Relaxed structures from a DFT study of Br on O's site in HfO2 (P21/c)

They can include metastable forms and reference structures, such as a clean host or a free molecule. Learned potentials proposed many of the starting structures, and made any amorphous part.

A periodic cell (BrHf48O95, charge +4, net moment 1 μB), relaxed in HSE06:
144
Lattice="-4.2489 10.3633 -5.2169 4.2489 10.3633 5.2169 11.0918 -5.1816 -5.2374" pbc="T T T"
Hf 7.282 5.419 -8.831
O 6.004 6.589 -7.885
O 6.601 3.872 -7.689
O 6.656 9.032 -7.739
O 8.445 5.947 -7.202
O 8.462 0.866 -7.032
O 3.317 5.989 -7.005
O 8.472 11.217 -7.041
Hf 5.092 10.162 -6.75
Hf 4.994 4.935 -6.66
Hf 7.306 2.39 -6.316
Hf 2.251 7.549 -6.338
Hf 7.288 7.568 -6.292
O 9.026 -1.715 -6.062
O 9.036 3.498 -6.123
O 3.943 8.619 -6.058
O 9.026 8.597 -6.058
O 3.87 3.42 -5.995
O -1.227 8.671 -5.977
O 5.745 1.263 -5.352
O 10.843 1.261 -5.361
O 0.711 11.67 -5.375
O 10.827 -3.892 -5.313
O 0.638 6.417 -5.341
O 5.729 6.419 -5.315
O 10.865 6.452 -5.324
O 5.713 11.604 -5.334
O 10.857 11.597 -5.335
O 1.127 9.088 -5.178
O 6.197 3.908 -5.103
O 6.234 9.075 -5.119
O 11.212 14.274 -5.081
Br -1.627 10.315 -4.943
O 8.065 1.761 -4.457
O 8.081 6.846 -4.489
O 2.924 6.895 -4.429
O -2.156 12.049 -4.356
O 2.949 12.1 -4.398
O 8 12.067 -4.435
Hf 9.699 -2.313 -4.162
Hf 9.783 2.821 -4.163
Hf -0.319 7.76 -4.193
Hf 4.657 2.778 -4.135
Hf 4.649 7.972 -4.131
Hf 9.757 8 -4.139
Hf 9.679 13.122 -4.145
Hf 4.674 13.172 -4.131
Hf -0.365 13.254 -4.12
Hf 6.922 0.237 -3.777
Hf 11.98 0.215 -3.697
Hf 1.827 5.345 -3.692
Hf 6.873 5.383 -3.7
Hf 12.006 5.404 -3.69
Hf 1.767 10.605 -3.728
Hf 6.843 10.559 -3.692
Hf 11.972 10.578 -3.699
Hf 6.867 15.756 -3.724
O 8.626 -0.796 -3.462
O 3.497 4.283 -3.397
O 8.599 4.307 -3.44
O 3.423 9.463 -3.421
O 8.571 9.482 -3.426
O 3.48 14.689 -3.408
O 8.625 14.716 -3.428
O 5.347 1.31 -2.767
O 10.416 1.35 -2.745
O 0.243 6.471 -2.723
O 5.299 6.503 -2.72
O 10.431 6.536 -2.737
O 0.141 11.702 -2.745
O 5.275 11.682 -2.712
O 10.413 11.717 -2.735
O 5.305 16.882 -2.732
O 5.885 -1.352 -2.57
O 0.358 9.042 -2.617
O 5.791 3.83 -2.498
O 0.663 3.857 -2.504
O 10.909 3.858 -2.532
O 5.75 9.022 -2.508
O 10.906 9.056 -2.532
O 0.694 14.226 -2.499
O 5.795 14.188 -2.51
O 7.611 0.862 -1.829
O 2.633 0.972 -1.823
O 2.512 6.043 -1.803
O 7.626 6.067 -1.836
O 12.73 6.056 -1.809
O 2.432 11.193 -1.813
O 7.599 11.233 -1.813
O 2.511 16.46 -1.76
Hf 4.476 -0.193 -1.654
Hf 9.345 4.981 -1.552
Hf 4.232 15.307 -1.557
Hf -0.927 4.993 -1.533
Hf 4.24 4.976 -1.515
Hf 4.185 10.141 -1.537
Hf 9.322 10.159 -1.543
Hf -0.917 15.309 -1.521
Hf -0.87 10.246 -1.409
Hf 6.513 2.409 -1.101
Hf 11.524 2.373 -1.117
Hf 1.256 2.506 -1.099
Hf 1.318 7.541 -1.081
Hf 6.441 7.555 -1.101
Hf 11.535 7.574 -1.115
Hf 6.402 12.708 -1.081
Hf 1.347 12.765 -1.077
Hf 1.238 17.883 -1.083
O 13.248 3.427 -0.846
O 3.028 3.465 -0.774
O 8.192 3.48 -0.798
O 3.004 8.642 -0.811
O 8.142 8.664 -0.804
O 3.065 13.805 -0.819
O 9.984 6.443 -0.135
O 4.87 6.453 -0.104
O 4.851 11.597 -0.098
O 0.249 3.922 0.102
O 10.488 3.927 0.094
O 5.38 3.968 0.113
O 0.257 9.13 0.094
O 5.329 9.097 0.109
O 10.474 9.119 0.064
O 0.232 14.285 0.109
O 5.359 14.277 0.108
O 2.051 6.9 0.784
O 7.19 6.911 0.789
O 12.264 6.94 0.803
O 2.073 12.104 0.814
O 7.169 12.039 0.86
O 2.045 17.427 0.899
Hf 8.916 7.973 1.042
Hf 3.768 7.97 1.073
Hf 3.788 13.166 1.082
Hf 6.032 5.435 1.531
Hf 5.977 10.518 1.494
O 2.609 4.287 1.804
O 2.641 9.508 1.81
O 2.636 14.733 1.765
O 7.741 9.466 1.862
O 4.427 6.519 2.51
O 4.504 11.7 2.537
O 4.947 9.036 2.768
Hf 3.317 10.134 3.702

A periodic cell (BrHf48O95, charge +2, net moment 1 μB), relaxed in HSE06:
144
Lattice="-4.2489 10.3633 -5.2169 4.2489 10.3633 5.2169 11.0918 -5.1816 -5.2374" pbc="T T T"
Hf 7.376 5.535 -8.927
O 6.027 6.612 -7.903
O 6.64 3.906 -7.74
O 6.65 9.06 -7.738
O 8.447 5.991 -7.135
O 8.485 0.883 -7.048
O 3.335 6.014 -7.021
O 8.458 11.224 -7.026
Hf 5.087 10.17 -6.752
Hf 5.033 4.957 -6.708
Hf 7.311 2.401 -6.338
Hf 2.235 7.575 -6.349
Hf 7.299 7.571 -6.31
O -1.106 8.473 -6.175
O 8.987 -1.695 -6.055
O 9.044 3.487 -6.137
O 3.94 8.627 -6.057
O 9.031 8.615 -6.067
O 3.893 3.444 -6.027
O 10.74 -3.88 -5.352
O 5.741 1.267 -5.353
O 10.844 1.288 -5.368
O 0.679 6.365 -5.364
O 5.733 6.428 -5.326
O 10.845 6.451 -5.334
O 0.666 11.649 -5.349
O 5.726 11.618 -5.34
O 10.859 11.62 -5.335
O 6.213 3.919 -5.125
O 1.157 9.054 -5.143
O 6.227 9.096 -5.121
O 8.046 1.76 -4.459
O 8.059 6.89 -4.463
O 2.921 6.897 -4.419
Br -1.407 9.925 -4.361
O 2.945 12.077 -4.409
O 8.019 12.097 -4.422
O -2.377 12.285 -4.323
Hf 9.702 -2.288 -4.169
Hf 4.668 2.779 -4.155
Hf 9.772 2.817 -4.168
Hf -0.265 7.682 -4.184
Hf 9.721 13.166 -4.153
Hf 4.649 7.976 -4.135
Hf 9.757 8.008 -4.144
Hf -0.503 13.205 -4.127
Hf 4.664 13.167 -4.145
Hf 6.876 0.239 -3.737
Hf 11.972 0.231 -3.713
Hf 1.846 5.308 -3.69
Hf 6.871 5.394 -3.707
Hf 11.988 5.41 -3.694
Hf 1.766 10.578 -3.716
Hf 6.857 10.575 -3.704
Hf 11.99 10.583 -3.7
Hf 6.865 15.771 -3.723
O 8.601 4.325 -3.454
O 8.59 -0.801 -3.442
O 3.528 4.289 -3.409
O 3.454 9.478 -3.421
O 8.585 9.504 -3.439
O 3.469 14.673 -3.424
O 8.613 14.72 -3.443
O 5.301 1.325 -2.739
O 10.407 1.36 -2.748
O 0.26 6.42 -2.715
O 5.301 6.511 -2.721
O 10.41 6.542 -2.741
O 0.156 11.698 -2.719
O 5.288 11.689 -2.723
O 10.424 11.732 -2.738
O 5.301 16.886 -2.739
O 5.816 -1.322 -2.538
O 0.682 3.823 -2.505
O 5.81 3.837 -2.505
O 10.897 3.861 -2.523
O 0.527 8.974 -2.519
O 5.77 9.027 -2.509
O 10.9 9.058 -2.525
O 0.66 14.21 -2.502
O 5.789 14.197 -2.521
O 2.504 0.858 -1.773
O 7.607 0.882 -1.827
O 2.525 6.027 -1.793
O 7.613 6.06 -1.829
O 12.703 6.051 -1.809
O 2.453 11.203 -1.81
O 7.607 11.23 -1.821
O 2.493 16.416 -1.785
Hf 4.293 -0.155 -1.584
Hf 4.226 15.292 -1.569
Hf -0.899 4.965 -1.527
Hf 4.254 4.966 -1.509
Hf 9.331 4.978 -1.548
Hf 4.208 10.149 -1.53
Hf 9.326 10.16 -1.542
Hf -0.915 15.33 -1.524
Hf -0.857 10.224 -1.432
Hf 1.318 2.398 -1.078
Hf 6.466 2.396 -1.087
Hf 11.536 2.386 -1.111
Hf 1.342 7.544 -1.081
Hf 6.441 7.564 -1.092
Hf 11.525 7.573 -1.108
Hf 6.423 12.717 -1.091
Hf 1.336 12.762 -1.088
Hf 1.251 17.884 -1.106
O 3.054 3.44 -0.815
O 13.261 3.437 -0.845
O 8.169 3.474 -0.806
O 3.035 8.641 -0.811
O 8.155 8.649 -0.821
O 3.057 13.806 -0.823
O 4.871 6.447 -0.103
O 9.972 6.443 -0.135
O 4.858 11.611 -0.109
O 5.346 3.94 0.117
O 10.474 3.933 0.092
O 0.202 3.972 0.088
O 0.242 9.14 0.111
O 5.346 9.112 0.11
O 10.46 9.124 0.082
O 0.235 14.295 0.111
O 5.363 14.259 0.102
O 0.172 19.507 0.113
O 2.05 6.932 0.81
O 7.179 6.908 0.8
O 12.253 6.955 0.804
O 2.055 12.105 0.808
O 7.18 12.072 0.803
O 2.096 17.333 0.834
Hf 3.784 7.992 1.078
Hf 8.902 7.99 1.063
Hf 3.791 13.156 1.087
Hf 6.005 5.403 1.517
Hf 6.004 10.573 1.53
O 2.634 4.383 1.784
O 2.616 9.511 1.797
O 7.736 9.504 1.804
O 2.629 14.7 1.783
O 4.431 6.518 2.51
O 4.438 11.684 2.51
O 4.921 9.012 2.732
Hf 3.323 10.147 3.677

A periodic cell (BrHf48O95, charge +1), relaxed in HSE06:
144
Lattice="-4.2489 10.3633 -5.2169 4.2489 10.3633 5.2169 11.0918 -5.1816 -5.2374" pbc="T T T"
Hf 7.539 5.097 -8.807
O 6.102 6.45 -7.93
O 6.566 3.74 -7.68
O 6.653 9.01 -7.744
O 8.442 0.815 -7.011
O 3.329 6.025 -7.004
O 8.471 11.196 -7.029
O 8.306 5.791 -6.797
Hf 5.106 10.119 -6.765
Hf 5.03 4.962 -6.704
Hf 7.3 2.323 -6.269
Hf 7.299 7.515 -6.308
Hf 2.188 7.572 -6.309
O 9.053 -1.759 -6.054
O 9.067 3.351 -6.067
O 9.054 8.582 -6.114
O 3.896 3.436 -6.008
O 3.918 8.627 -6.037
O -1.215 8.669 -6.002
O 10.918 -3.973 -5.356
O 10.842 6.432 -5.351
O 5.728 1.232 -5.323
O 10.866 1.264 -5.345
O 5.71 6.426 -5.315
O 0.619 6.465 -5.328
O 5.717 11.599 -5.348
O 10.843 11.595 -5.345
O 0.639 11.68 -5.324
O 6.211 3.91 -5.104
O 1.098 9.141 -5.111
O 6.226 9.085 -5.13
O 8.04 1.718 -4.39
O 2.923 6.927 -4.407
O 8.009 6.962 -4.382
O 2.909 12.136 -4.404
O 7.995 12.063 -4.443
Hf 9.775 -2.398 -4.159
Hf 9.761 7.983 -4.161
Hf 9.681 13.081 -4.154
Hf 4.648 2.8 -4.122
Hf 9.776 2.791 -4.147
Hf -0.468 8.002 -4.133
Hf 4.654 7.982 -4.14
Hf 4.663 13.173 -4.142
Hf -0.095 13.327 -4.135
Br -2.401 12.475 -3.784
Hf 6.876 0.189 -3.697
Hf 12.035 0.234 -3.733
Hf 1.76 5.42 -3.705
Hf 6.878 5.391 -3.71
Hf 11.985 5.396 -3.717
Hf 6.847 10.55 -3.706
Hf 1.777 10.582 -3.682
Hf 11.979 10.559 -3.716
Hf 6.875 15.753 -3.711
O 8.611 4.334 -3.461
O 8.601 9.512 -3.457
O 8.599 -0.894 -3.441
O 3.477 4.327 -3.414
O -1.679 9.537 -3.416
O 3.492 9.512 -3.428
O 3.527 14.725 -3.44
O 8.596 14.663 -3.424
O 5.317 1.329 -2.719
O 10.438 1.32 -2.748
O 0.186 6.527 -2.722
O 5.304 6.517 -2.72
O 10.42 6.515 -2.744
O 5.299 11.695 -2.731
O 10.407 11.658 -2.737
O 0.243 11.757 -2.715
O 5.318 16.895 -2.733
O 5.789 -1.325 -2.5
O 5.789 3.842 -2.517
O 10.904 3.841 -2.526
O 0.685 3.866 -2.526
O 0.643 9.047 -2.509
O 5.79 9.025 -2.507
O 10.9 9.011 -2.526
O 5.803 14.2 -2.507
O 0.799 14.266 -2.494
O 7.627 0.837 -1.811
O 2.488 6.048 -1.792
O 7.607 6.031 -1.799
O 12.72 6.036 -1.82
O 2.51 11.219 -1.789
O 7.609 11.227 -1.82
O 2.548 16.453 -1.794
O 2.488 0.897 -1.73
Hf 9.331 10.143 -1.551
Hf 4.218 -0.19 -1.514
Hf -0.904 4.986 -1.524
Hf 4.223 4.995 -1.542
Hf 9.343 4.977 -1.547
Hf -0.936 10.136 -1.484
Hf 4.227 10.152 -1.522
Hf -0.884 15.342 -1.538
Hf 4.251 15.338 -1.531
Hf 1.304 2.449 -1.182
Hf 6.501 2.371 -1.14
Hf 11.523 2.364 -1.123
Hf 1.323 7.581 -1.091
Hf 6.449 7.565 -1.102
Hf 11.558 7.555 -1.106
Hf 1.344 12.736 -1.07
Hf 6.435 12.727 -1.088
Hf 1.329 17.925 -1.071
O 8.213 3.425 -0.854
O 3.112 3.434 -0.775
O 13.254 3.428 -0.84
O 3.057 8.639 -0.819
O 8.17 8.645 -0.821
O 3.066 13.824 -0.825
O 9.992 6.438 -0.125
O 4.878 6.474 -0.106
O 4.872 11.625 -0.113
O 10.481 3.921 0.093
O 0.236 3.968 0.063
O 5.516 4.031 0.055
O 0.233 9.119 0.106
O 5.365 9.126 0.117
O 10.488 9.098 0.094
O 0.246 14.279 0.097
O 5.363 14.309 0.101
O 0.177 19.384 0.135
O 12.309 6.889 0.79
O 2.043 6.976 0.822
O 7.204 6.965 0.797
O 2.065 12.097 0.807
O 7.166 12.091 0.829
O 2.052 17.286 0.832
Hf 3.796 8.003 1.084
Hf 8.927 8.012 1.079
Hf 3.786 13.181 1.06
Hf 6.081 5.493 1.536
Hf 6.003 10.578 1.537
O 2.828 4.52 1.71
O 2.632 9.526 1.792
O 7.733 9.518 1.823
O 2.625 14.69 1.794
O 4.487 6.57 2.521
O 4.444 11.73 2.489
O 4.927 9.063 2.748
Hf 3.335 10.138 3.699

A periodic cell (BrHf48O95, charge +1), relaxed in HSE06:
144
Lattice="-4.2489 10.3633 -5.2169 4.2489 10.3633 5.2169 11.0918 -5.1816 -5.2374" pbc="T T T"
Hf 7.743 5.408 -8.932
O 6.178 6.548 -7.952
O 6.655 3.873 -7.743
O 6.646 9.086 -7.739
O 8.492 6.075 -7.06
O 8.415 11.208 -7.071
O 8.459 0.866 -7.024
O 3.357 6.036 -7.02
Hf 5.08 4.969 -6.752
Hf 5.043 10.133 -6.709
Hf 7.276 2.385 -6.324
Hf 2.18 7.536 -6.302
Hf 7.311 7.579 -6.332
O 9.015 -1.738 -6.06
O 8.984 3.496 -6.058
O -1.166 8.588 -6.051
O 9.039 8.67 -6.117
O 3.92 3.441 -6.049
O 3.903 8.617 -6.028
O 5.724 1.253 -5.352
O 10.728 1.31 -5.354
O 10.847 6.473 -5.377
O 0.708 11.514 -5.384
O 10.884 -3.91 -5.34
O 0.62 6.416 -5.322
O 5.738 6.445 -5.346
O 5.736 11.607 -5.321
O 10.839 11.639 -5.323
O 6.211 3.938 -5.132
O 1.119 9.063 -5.113
O 6.217 9.097 -5.118
O 8.044 6.932 -4.453
O 8.003 1.772 -4.414
O 2.919 6.916 -4.391
O -2.137 12.128 -4.408
O 2.928 12.076 -4.419
O 8.045 12.098 -4.427
Hf -0.264 12.869 -4.255
Hf 9.751 -2.38 -4.168
Hf 9.699 2.901 -4.169
Hf 9.771 7.994 -4.166
Hf 4.648 2.804 -4.142
Hf -0.455 7.968 -4.131
Hf 4.671 7.952 -4.137
Hf 4.651 13.155 -4.134
Hf 9.761 13.192 -4.142
Hf 6.871 0.214 -3.728
Hf 11.624 0.372 -3.715
Hf 1.762 5.386 -3.687
Hf 6.854 5.416 -3.717
Hf 11.981 5.413 -3.716
Hf 1.842 10.49 -3.696
Hf 6.87 10.575 -3.703
Hf 11.987 10.589 -3.69
Hf 6.866 15.758 -3.7
O 3.515 4.369 -3.463
O 8.605 9.512 -3.456
O 8.624 -0.831 -3.449
O 8.582 4.379 -3.437
O -1.618 9.514 -3.443
O 3.533 9.477 -3.413
O 3.469 14.663 -3.424
O 8.594 14.695 -3.433
O 5.309 1.323 -2.75
O 10.264 1.44 -2.684
O 0.188 6.505 -2.707
O 5.294 6.5 -2.718
O 10.412 6.537 -2.749
O 0.256 11.61 -2.745
O 5.3 11.688 -2.718
O 10.409 11.718 -2.734
O 5.295 16.863 -2.724
O 5.797 -1.363 -2.527
O 0.684 3.839 -2.497
O 5.817 3.845 -2.535
O 10.901 3.883 -2.52
O 0.684 9.003 -2.504
O 5.809 9.012 -2.498
O 10.897 9.036 -2.52
O 0.608 14.162 -2.493
O 5.783 14.2 -2.505
O 2.461 0.761 -1.78
O 7.589 0.821 -1.808
O 12.719 6.05 -1.814
O 7.607 6.052 -1.817
O 2.52 11.197 -1.793
O 7.602 11.218 -1.809
O 2.474 16.377 -1.795
O 2.471 5.989 -1.733
Hf 4.227 -0.27 -1.579
Hf 4.227 4.927 -1.537
Hf -0.91 4.96 -1.541
Hf 9.336 4.985 -1.535
Hf 4.251 10.137 -1.508
Hf 9.324 10.144 -1.541
Hf -0.894 10.153 -1.539
Hf 4.217 15.323 -1.528
Hf -0.869 15.404 -1.429
Hf 1.371 2.363 -1.126
Hf 6.488 2.381 -1.143
Hf 11.551 2.401 -1.082
Hf 6.435 7.542 -1.079
Hf 1.319 7.568 -1.074
Hf 11.545 7.564 -1.11
Hf 1.347 12.729 -1.094
Hf 6.441 12.738 -1.087
Hf 1.338 17.94 -1.086
O 3.221 3.202 -1.048
O 8.197 3.432 -0.845
O 13.282 3.458 -0.836
O 3.057 8.603 -0.822
O 8.162 8.626 -0.821
O 3.055 13.806 -0.814
O 4.88 6.422 -0.104
O 9.984 6.435 -0.126
O 4.874 11.611 -0.107
O 5.423 3.861 0.083
O 10.469 3.926 0.106
O 0.193 3.983 0.105
O 5.337 9.095 0.119
O 10.47 9.107 0.088
O 0.199 9.16 0.085
O 0.24 14.321 0.116
O 5.357 14.284 0.111
O 0.246 19.48 0.11
O 7.183 6.882 0.81
O 12.282 6.915 0.797
O 2.054 12.114 0.812
O 7.167 12.1 0.824
O 2.056 17.28 0.814
O 1.857 7.111 0.895
Hf 3.742 8.005 1.1
Hf 8.907 7.968 1.061
Hf 3.792 13.167 1.083
Br 2.838 4.705 1.174
Hf 6.004 5.379 1.526
Hf 6.002 10.563 1.518
O 7.733 9.484 1.766
O 2.641 9.565 1.783
O 2.619 14.686 1.798
O 4.449 6.559 2.543
O 4.452 11.709 2.5
O 4.908 9.035 2.715
Hf 3.36 10.17 3.696

A periodic cell (BrHf48O95, net moment 1 μB), relaxed in HSE06:
144
Lattice="-4.2489 10.3633 -5.2169 4.2489 10.3633 5.2169 11.0918 -5.1816 -5.2374" pbc="T T T"
Hf 7.741 5.407 -8.93
O 6.173 6.532 -7.957
O 6.655 3.868 -7.739
O 6.625 9.057 -7.733
O 8.491 6.077 -7.061
O 8.408 11.245 -7.069
O 8.459 0.864 -7.033
O 3.353 6.031 -7.018
Hf 5.084 4.967 -6.751
Hf 5.059 10.134 -6.712
Hf 7.296 2.383 -6.31
Hf 2.183 7.54 -6.302
Hf 7.299 7.581 -6.341
O 8.997 -1.727 -6.055
O -1.171 8.59 -6.051
O 9.028 8.681 -6.117
O 3.917 3.442 -6.047
O 8.988 3.497 -6.049
O 3.897 8.603 -6.018
O 5.72 1.255 -5.35
O 10.714 1.316 -5.407
O 10.842 6.474 -5.377
O 0.697 11.518 -5.377
O 10.882 -3.916 -5.339
O 0.619 6.416 -5.331
O 5.74 6.442 -5.349
O 5.73 11.604 -5.273
O 10.834 11.639 -5.329
O 6.213 3.935 -5.129
O 1.114 9.065 -5.113
O 6.22 9.097 -5.11
O 8.047 6.932 -4.453
O 8.01 1.748 -4.415
O 2.915 6.916 -4.386
O -2.138 12.121 -4.408
O 2.915 12.087 -4.404
O 8.047 12.097 -4.42
Hf 9.76 -2.363 -4.163
Hf 9.763 2.845 -4.15
Hf 9.769 7.995 -4.167
Hf -0.273 12.884 -4.248
Hf 4.652 2.803 -4.141
Hf -0.455 7.967 -4.131
Hf 4.67 7.952 -4.14
Hf 4.645 13.154 -4.125
Hf 9.759 13.19 -4.14
Hf 6.873 0.215 -3.718
Hf 11.607 0.457 -3.679
Hf 1.763 5.384 -3.692
Hf 6.88 5.403 -3.717
Hf 11.982 5.409 -3.717
Hf 1.834 10.492 -3.694
Hf 6.868 10.576 -3.696
Hf 11.986 10.588 -3.69
Hf 6.868 15.763 -3.701
O 3.519 4.366 -3.465
O 8.605 9.513 -3.454
O 8.604 -0.845 -3.44
O 8.605 4.367 -3.432
O -1.621 9.507 -3.438
O 3.538 9.49 -3.422
O 3.462 14.67 -3.424
O 8.59 14.69 -3.427
O 10.414 6.541 -2.75
O 5.294 1.323 -2.749
O 0.197 6.503 -2.726
O 5.305 6.497 -2.724
O 0.252 11.617 -2.742
O 5.299 11.694 -2.7
O 10.409 11.716 -2.734
O 5.293 16.859 -2.73
O 10.124 1.422 -2.58
O 5.781 -1.372 -2.525
O 0.689 3.841 -2.505
O 5.821 3.839 -2.532
O 10.924 3.899 -2.502
O 0.683 9.006 -2.509
O 5.809 9.013 -2.5
O 10.896 9.037 -2.521
O 0.598 14.168 -2.498
O 5.777 14.2 -2.502
O 2.457 0.766 -1.777
O 7.545 0.783 -1.779
O 7.612 6.049 -1.816
O 12.723 6.058 -1.816
O 2.515 11.199 -1.79
O 7.602 11.218 -1.801
O 2.47 16.381 -1.798
O 2.479 5.986 -1.747
Hf 4.222 -0.266 -1.578
Hf 4.229 4.926 -1.538
Hf -0.901 4.957 -1.533
Hf 9.334 4.972 -1.541
Hf -0.9 10.142 -1.528
Hf 4.254 10.144 -1.511
Hf 9.329 10.148 -1.539
Hf 4.213 15.326 -1.532
Hf -0.884 15.408 -1.44
Hf 1.36 2.374 -1.117
Hf 6.486 2.371 -1.138
Hf 11.526 2.408 -1.072
Hf 6.436 7.543 -1.086
Hf 1.331 7.565 -1.08
Hf 11.544 7.563 -1.107
Hf 1.339 12.73 -1.095
Hf 6.439 12.741 -1.081
Hf 1.332 17.941 -1.089
O 3.216 3.205 -1.045
O 3.077 8.608 -0.851
O 8.191 3.426 -0.834
O 13.273 3.468 -0.827
O 8.164 8.625 -0.825
O 3.05 13.807 -0.819
O 4.892 6.422 -0.115
O 9.982 6.436 -0.128
O 4.869 11.615 -0.099
O 5.416 3.864 0.085
O 10.459 3.928 0.114
O 0.174 3.977 0.091
O 5.351 9.105 0.111
O 10.464 9.109 0.091
O 0.225 9.162 0.081
O 0.234 14.323 0.11
O 5.353 14.284 0.107
O 0.246 19.475 0.113
O 7.181 6.886 0.809
O 12.284 6.91 0.795
O 2.047 12.12 0.808
O 7.164 12.103 0.827
O 2.055 17.278 0.809
O 1.92 7.135 0.853
Hf 3.743 8.01 1.081
Hf 8.905 7.968 1.06
Hf 3.787 13.169 1.083
Br 2.791 4.704 1.171
Hf 5.994 5.383 1.521
Hf 5.997 10.567 1.524
O 7.728 9.487 1.766
O 2.654 9.584 1.779
O 2.617 14.685 1.794
O 4.445 6.56 2.535
O 4.449 11.718 2.505
O 4.912 9.04 2.72
Hf 3.355 10.169 3.698
